Relaxed surfaces of Fe3GaAl2 (P4/mmm)

Miller indices refer to the conventional cell with roughly a = 2.6 Å, c = 11.2 Å. A slab's termination, or an adsorbate's site, needn't be the most stable one. Unless it was free, the lattice is the bulk crystal's, which may come from another functional.

A (110) slab (16 Al, 24 Fe and 8 Ga atoms), relaxed in RPBE with the first 24 atoms held:
48
Lattice="3.7634 0 0 0 22.3369 0 0 0 19.7852" pbc="T T F"
Ga 1.883 5.584 5.553
Ga 1.883 16.753 5.553
Al 1.881 1.861 5.697
Al 1.881 9.308 5.696
Al 1.881 13.029 5.696
Al 1.881 20.476 5.697
Fe 3.763 0 5.968
Fe 3.761 3.733 5.957
Fe 3.761 7.436 5.958
Fe 3.763 11.168 5.968
Fe 3.761 14.901 5.958
Fe 3.761 18.604 5.957
Fe 1.882 0 7.702
Al 0 1.852 7.702
Fe 1.882 3.707 7.702
Ga 0 5.584 7.702
Fe 1.882 7.462 7.702
Al 0 9.317 7.702
Fe 1.882 11.168 7.702
Al 0 13.02 7.702
Fe 1.882 14.875 7.702
Ga 0 16.753 7.702
Fe 1.882 18.63 7.702
Al 0 20.485 7.702
Fe 0 0 9.572
Al 1.882 1.857 9.608
Fe 0 3.705 9.58
Ga 1.882 5.584 9.613
Fe 0 7.463 9.58
Al 1.882 9.311 9.608
Fe 0 11.168 9.572
Al 1.882 13.026 9.608
Fe 0 14.874 9.58
Ga 1.882 16.753 9.613
Fe 0 18.632 9.58
Al 1.882 20.48 9.608
Fe 1.882 0 11.326
Fe 1.882 3.731 11.344
Fe 1.882 7.438 11.344
Fe 1.882 11.168 11.326
Fe 1.882 14.899 11.344
Fe 1.882 18.606 11.344
Al 0 1.857 11.602
Al 0 9.312 11.604
Al 0 13.025 11.604
Al 0 20.48 11.602
Ga 0 5.584 11.749
Ga 0 16.753 11.749

A (110) slab with N added as an adsorbate (32 Al, 48 Fe, 16 Ga and 1 N atoms), relaxed in RPBE with the first 48 atoms held:
97
Lattice="7.5269 0 0 0 22.3369 0 0 0 19.7852" pbc="T T F"
Ga 1.883 5.584 5.553
Ga 5.646 5.584 5.553
Ga 1.883 16.753 5.553
Ga 5.646 16.753 5.553
Al 1.881 1.861 5.697
Al 5.645 1.861 5.697
Al 1.881 9.308 5.696
Al 5.644 9.308 5.696
Al 1.881 13.029 5.696
Al 5.644 13.029 5.696
Al 1.881 20.476 5.697
Al 5.645 20.476 5.697
Fe -0.001 0 5.968
Fe 3.763 0 5.968
Fe 3.761 3.733 5.957
Fe 7.525 3.733 5.957
Fe 3.761 7.436 5.958
Fe 7.525 7.436 5.958
Fe 3.763 11.168 5.968
Fe 7.526 11.168 5.968
Fe 3.761 14.901 5.958
Fe 7.525 14.901 5.958
Fe 3.761 18.604 5.957
Fe 7.525 18.604 5.957
Fe 1.882 0 7.702
Fe 5.645 0 7.702
Al 0 1.852 7.702
Al 3.763 1.852 7.702
Fe 1.882 3.707 7.702
Fe 5.645 3.707 7.702
Ga 0 5.584 7.702
Ga 3.763 5.584 7.702
Fe 1.882 7.462 7.702
Fe 5.645 7.462 7.702
Al 0 9.317 7.702
Al 3.763 9.317 7.702
Fe 1.882 11.168 7.702
Fe 5.645 11.168 7.702
Al 0 13.02 7.702
Al 3.763 13.02 7.702
Fe 1.882 14.875 7.702
Fe 5.645 14.875 7.702
Ga 0 16.753 7.702
Ga 3.763 16.753 7.702
Fe 1.882 18.63 7.702
Fe 5.645 18.63 7.702
Al 0 20.485 7.702
Al 3.763 20.485 7.702
Fe 0.002 -0.001 9.572
Fe 3.762 -0.001 9.572
Al 1.881 1.857 9.607
Al 5.645 1.852 9.604
Fe 3.769 3.7 9.575
Fe 7.521 3.701 9.576
Ga 1.882 5.575 9.603
Ga 5.645 5.587 9.612
Fe 0.001 7.466 9.593
Fe 3.762 7.467 9.594
Al 1.882 9.312 9.577
Al 5.645 9.312 9.588
Fe 0.001 11.169 9.587
Fe 3.762 11.169 9.587
Al 1.882 13.035 9.597
Al 5.645 13.024 9.601
Fe 3.768 14.878 9.575
Fe 7.522 14.878 9.574
Ga 1.881 16.752 9.614
Ga 5.645 16.759 9.609
Fe 0.002 18.633 9.583
Fe 3.761 18.633 9.582
Al 1.882 20.48 9.608
Al 5.645 20.481 9.609
Fe 1.88 0 11.327
Fe 5.647 0.002 11.325
Fe 1.885 3.742 11.342
Fe 5.642 3.719 11.338
Fe 1.88 7.431 11.315
Fe 5.647 7.474 11.342
Fe 5.644 11.138 11.323
Fe 1.882 11.17 11.314
Fe 1.879 14.886 11.342
Fe 5.648 14.906 11.336
Fe 1.885 18.607 11.345
Fe 5.642 18.606 11.342
Al 0.001 1.858 11.605
Al 3.763 1.854 11.605
Al 3.796 9.312 11.624
Al 7.494 9.314 11.624
Al 3.774 13.026 11.583
Al 7.516 13.023 11.583
Al 3.764 20.484 11.605
Al 7.526 20.48 11.605
Ga 3.78 5.587 11.73
Ga 7.51 5.583 11.729
Ga 3.762 16.748 11.748
Ga 0.001 16.754 11.748
N 1.881 9.294 11.978

A (110) slab (32 Al, 48 Fe and 16 Ga atoms, net moment 0.1 μB), relaxed in RPBE with the first 48 atoms held:
96
Lattice="7.5269 0 0 0 22.3369 0 0 0 19.7852" pbc="T T F"
Ga 1.883 5.584 5.553
Ga 5.646 5.584 5.553
Ga 1.883 16.753 5.553
Ga 5.646 16.753 5.553
Al 1.881 1.861 5.697
Al 5.645 1.861 5.697
Al 1.881 9.308 5.696
Al 5.644 9.308 5.696
Al 1.881 13.029 5.696
Al 5.644 13.029 5.696
Al 1.881 20.476 5.697
Al 5.645 20.476 5.697
Fe -0.001 0 5.968
Fe 3.763 0 5.968
Fe 3.761 3.733 5.957
Fe 7.525 3.733 5.957
Fe 3.761 7.436 5.958
Fe 7.525 7.436 5.958
Fe 3.763 11.168 5.968
Fe 7.526 11.168 5.968
Fe 3.761 14.901 5.958
Fe 7.525 14.901 5.958
Fe 3.761 18.604 5.957
Fe 7.525 18.604 5.957
Fe 1.882 0 7.702
Fe 5.645 0 7.702
Al 0 1.852 7.702
Al 3.763 1.852 7.702
Fe 1.882 3.707 7.702
Fe 5.645 3.707 7.702
Ga 0 5.584 7.702
Ga 3.763 5.584 7.702
Fe 1.882 7.462 7.702
Fe 5.645 7.462 7.702
Al 0 9.317 7.702
Al 3.763 9.317 7.702
Fe 1.882 11.168 7.702
Fe 5.645 11.168 7.702
Al 0 13.02 7.702
Al 3.763 13.02 7.702
Fe 1.882 14.875 7.702
Fe 5.645 14.875 7.702
Ga 0 16.753 7.702
Ga 3.763 16.753 7.702
Fe 1.882 18.63 7.702
Fe 5.645 18.63 7.702
Al 0 20.485 7.702
Al 3.763 20.485 7.702
Fe 0 0 9.577
Fe 3.763 0 9.579
Al 1.882 1.859 9.608
Al 5.645 1.859 9.608
Fe 0 3.705 9.578
Fe 3.763 3.707 9.579
Ga 1.881 5.584 9.613
Ga 5.646 5.584 9.613
Fe 0 7.463 9.583
Fe 3.763 7.462 9.583
Al 1.882 9.311 9.608
Al 5.645 9.311 9.608
Fe 0 11.168 9.573
Fe 3.763 11.168 9.572
Al 1.882 13.026 9.608
Al 5.645 13.026 9.608
Fe 0 14.874 9.583
Fe 3.763 14.875 9.583
Ga 1.881 16.753 9.613
Ga 5.646 16.753 9.613
Fe 0 18.632 9.578
Fe 3.763 18.63 9.579
Al 1.882 20.478 9.608
Al 5.645 20.478 9.608
Fe 1.886 0 11.325
Fe 5.641 0 11.325
Fe 1.88 3.733 11.342
Fe 5.647 3.733 11.342
Fe 1.882 7.437 11.344
Fe 5.645 7.437 11.344
Fe 1.883 11.168 11.324
Fe 5.644 11.168 11.324
Fe 1.882 14.9 11.344
Fe 5.645 14.9 11.344
Fe 1.88 18.604 11.342
Fe 5.647 18.604 11.342
Al 0 1.858 11.604
Al 3.763 1.863 11.604
Al 0 9.313 11.603
Al 3.763 9.312 11.603
Al 0 13.024 11.603
Al 3.763 13.025 11.603
Al 0 20.479 11.604
Al 3.763 20.474 11.604
Ga 0 5.585 11.748
Ga 3.763 5.581 11.743
Ga 0 16.752 11.748
Ga 3.763 16.756 11.743
